Relaxed structures from a DFT study of Sn on Nb's site in Nb (Im-3m)

They can include metastable forms and reference structures, such as a clean host or a free molecule. Learned potentials proposed many of the starting structures, and made any amorphous part.

A periodic cell (Nb215Sn), relaxed in r2SCAN:
216
Lattice="-9.9131 9.9131 9.9131 9.9131 -9.9131 9.9131 9.9131 9.9131 -9.9131" pbc="T T T"
Nb 8.213 8.213 -8.213
Nb 6.584 6.584 -6.584
Nb 9.913 6.602 -6.602
Nb 6.602 9.913 -6.602
Nb 4.957 4.957 -4.957
Nb 8.264 4.955 -4.955
Nb 11.562 4.955 -4.955
Nb 4.955 8.264 -4.955
Nb 8.266 8.266 -4.962
Nb 4.955 11.562 -4.955
Nb 3.329 3.329 -3.329
Nb 6.613 3.301 -3.301
Nb 9.913 3.302 -3.302
Nb 13.213 3.301 -3.301
Nb 3.301 6.613 -3.301
Nb 6.613 6.613 -3.3
Nb 9.913 6.608 -3.302
Nb 3.302 9.913 -3.302
Nb 6.608 9.913 -3.302
Nb 3.301 13.213 -3.301
Nb 1.7 1.7 -1.7
Nb 8.258 1.653 -1.653
Nb 11.568 1.653 -1.653
Nb 8.262 4.957 -1.651
Nb 11.564 4.957 -1.651
Nb 1.653 8.258 -1.653
Nb 4.957 8.262 -1.651
Nb 8.26 8.26 -1.655
Nb 1.653 11.568 -1.653
Nb 4.957 11.564 -1.651
Nb 4.951 1.647 -1.647
Nb 14.876 1.647 -1.647
Nb 1.647 4.951 -1.647
Nb 4.958 4.958 -1.649
Nb 1.647 14.876 -1.647
Sn 0 0 0
Nb 3.288 0 0
Nb 6.622 0 0
Nb 9.913 0 0
Nb 13.205 0 0
Nb 16.538 0 0
Nb 0 3.288 0
Nb 3.311 3.311 0
Nb 6.611 3.305 0
Nb 9.913 3.305 0
Nb 13.215 3.305 0
Nb 0 6.622 0
Nb 3.305 6.611 0
Nb 6.611 6.611 0
Nb 9.913 6.608 0
Nb 0 9.913 0
Nb 3.305 9.913 0
Nb 6.608 9.913 0
Nb 0 13.205 0
Nb 3.305 13.215 0
Nb 0 16.538 0
Nb 4.951 -1.647 1.647
Nb 14.876 -1.647 1.647
Nb 4.951 1.647 1.647
Nb 14.876 1.647 1.647
Nb -1.647 4.951 1.647
Nb 1.647 4.951 1.647
Nb 4.958 4.958 1.649
Nb -1.647 14.876 1.647
Nb 1.647 14.876 1.647
Nb 1.7 -1.7 1.7
Nb 8.258 -1.653 1.653
Nb 11.568 -1.653 1.653
Nb -1.7 1.7 1.7
Nb 1.7 1.7 1.7
Nb 8.258 1.653 1.653
Nb 11.568 1.653 1.653
Nb 8.262 4.957 1.651
Nb 11.564 4.957 1.651
Nb -1.653 8.258 1.653
Nb 1.653 8.258 1.653
Nb 4.957 8.262 1.651
Nb 8.26 8.26 1.655
Nb -1.653 11.568 1.653
Nb 1.653 11.568 1.653
Nb 4.957 11.564 1.651
Nb 3.329 -3.329 3.329
Nb 6.613 -3.301 3.301
Nb 9.913 -3.302 3.302
Nb 13.213 -3.301 3.301
Nb 0 0 3.288
Nb 3.311 0 3.311
Nb 6.611 0 3.305
Nb 9.913 0 3.305
Nb 13.215 0 3.305
Nb -3.329 3.329 3.329
Nb 0 3.311 3.311
Nb 3.329 3.329 3.329
Nb 6.613 3.301 3.301
Nb 9.913 3.302 3.302
Nb 13.213 3.301 3.301
Nb -3.301 6.613 3.301
Nb 0 6.611 3.305
Nb 3.301 6.613 3.301
Nb 6.613 6.613 3.3
Nb 9.913 6.608 3.302
Nb -3.302 9.913 3.302
Nb 0 9.913 3.305
Nb 3.302 9.913 3.302
Nb 6.608 9.913 3.302
Nb -3.301 13.213 3.301
Nb 0 13.215 3.305
Nb 3.301 13.213 3.301
Nb 4.957 -4.957 4.957
Nb 8.264 -4.955 4.955
Nb 11.562 -4.955 4.955
Nb 8.262 -1.651 4.957
Nb 11.564 -1.651 4.957
Nb 1.647 -1.647 4.951
Nb 4.958 -1.649 4.958
Nb -1.647 1.647 4.951
Nb 1.647 1.647 4.951
Nb 4.958 1.649 4.958
Nb 8.262 1.651 4.957
Nb 11.564 1.651 4.957
Nb -4.957 4.957 4.957
Nb -1.649 4.958 4.958
Nb 1.649 4.958 4.958
Nb 4.957 4.957 4.957
Nb 8.264 4.955 4.955
Nb 11.562 4.955 4.955
Nb -4.955 8.264 4.955
Nb -1.651 8.262 4.957
Nb 1.651 8.262 4.957
Nb 4.955 8.264 4.955
Nb 8.266 8.266 4.962
Nb -4.955 11.562 4.955
Nb -1.651 11.564 4.957
Nb 1.651 11.564 4.957
Nb 4.955 11.562 4.955
Nb 6.584 -6.584 6.584
Nb 9.913 -6.602 6.602
Nb 3.301 -3.301 6.613
Nb 6.613 -3.3 6.613
Nb 9.913 -3.302 6.608
Nb 0 0 6.622
Nb 3.305 0 6.611
Nb 6.611 0 6.611
Nb 9.913 0 6.608
Nb -3.301 3.301 6.613
Nb 0 3.305 6.611
Nb 3.301 3.301 6.613
Nb 6.613 3.3 6.613
Nb 9.913 3.302 6.608
Nb -6.584 6.584 6.584
Nb -3.3 6.613 6.613
Nb 0 6.611 6.611
Nb 3.3 6.613 6.613
Nb 6.584 6.584 6.584
Nb 9.913 6.602 6.602
Nb -6.602 9.913 6.602
Nb -3.302 9.913 6.608
Nb 0 9.913 6.608
Nb 3.302 9.913 6.608
Nb 6.602 9.913 6.602
Nb 8.213 -8.213 8.213
Nb -8.213 8.213 8.213
Nb 8.213 8.213 8.213
Nb 4.955 -4.955 8.264
Nb 8.266 -4.962 8.266
Nb 1.653 -1.653 8.258
Nb 4.957 -1.651 8.262
Nb 8.26 -1.655 8.26
Nb -1.653 1.653 8.258
Nb 1.653 1.653 8.258
Nb 4.957 1.651 8.262
Nb 8.26 1.655 8.26
Nb -4.955 4.955 8.264
Nb -1.651 4.957 8.262
Nb 1.651 4.957 8.262
Nb 4.955 4.955 8.264
Nb 8.266 4.962 8.266
Nb -4.962 8.266 8.266
Nb -1.655 8.26 8.26
Nb 1.655 8.26 8.26
Nb 4.962 8.266 8.266
Nb 6.602 -6.602 9.913
Nb 3.302 -3.302 9.913
Nb 6.608 -3.302 9.913
Nb 0 0 9.913
Nb 3.305 0 9.913
Nb 6.608 0 9.913
Nb -3.302 3.302 9.913
Nb 0 3.305 9.913
Nb 3.302 3.302 9.913
Nb 6.608 3.302 9.913
Nb -6.602 6.602 9.913
Nb -3.302 6.608 9.913
Nb 0 6.608 9.913
Nb 3.302 6.608 9.913
Nb 6.602 6.602 9.913
Nb 4.955 -4.955 11.562
Nb 1.653 -1.653 11.568
Nb 4.957 -1.651 11.564
Nb -1.653 1.653 11.568
Nb 1.653 1.653 11.568
Nb 4.957 1.651 11.564
Nb -4.955 4.955 11.562
Nb -1.651 4.957 11.564
Nb 1.651 4.957 11.564
Nb 4.955 4.955 11.562
Nb 3.301 -3.301 13.213
Nb 0 0 13.205
Nb 3.305 0 13.215
Nb -3.301 3.301 13.213
Nb 0 3.305 13.215
Nb 3.301 3.301 13.213
Nb 1.647 -1.647 14.876
Nb -1.647 1.647 14.876
Nb 1.647 1.647 14.876
Nb 0 0 16.538
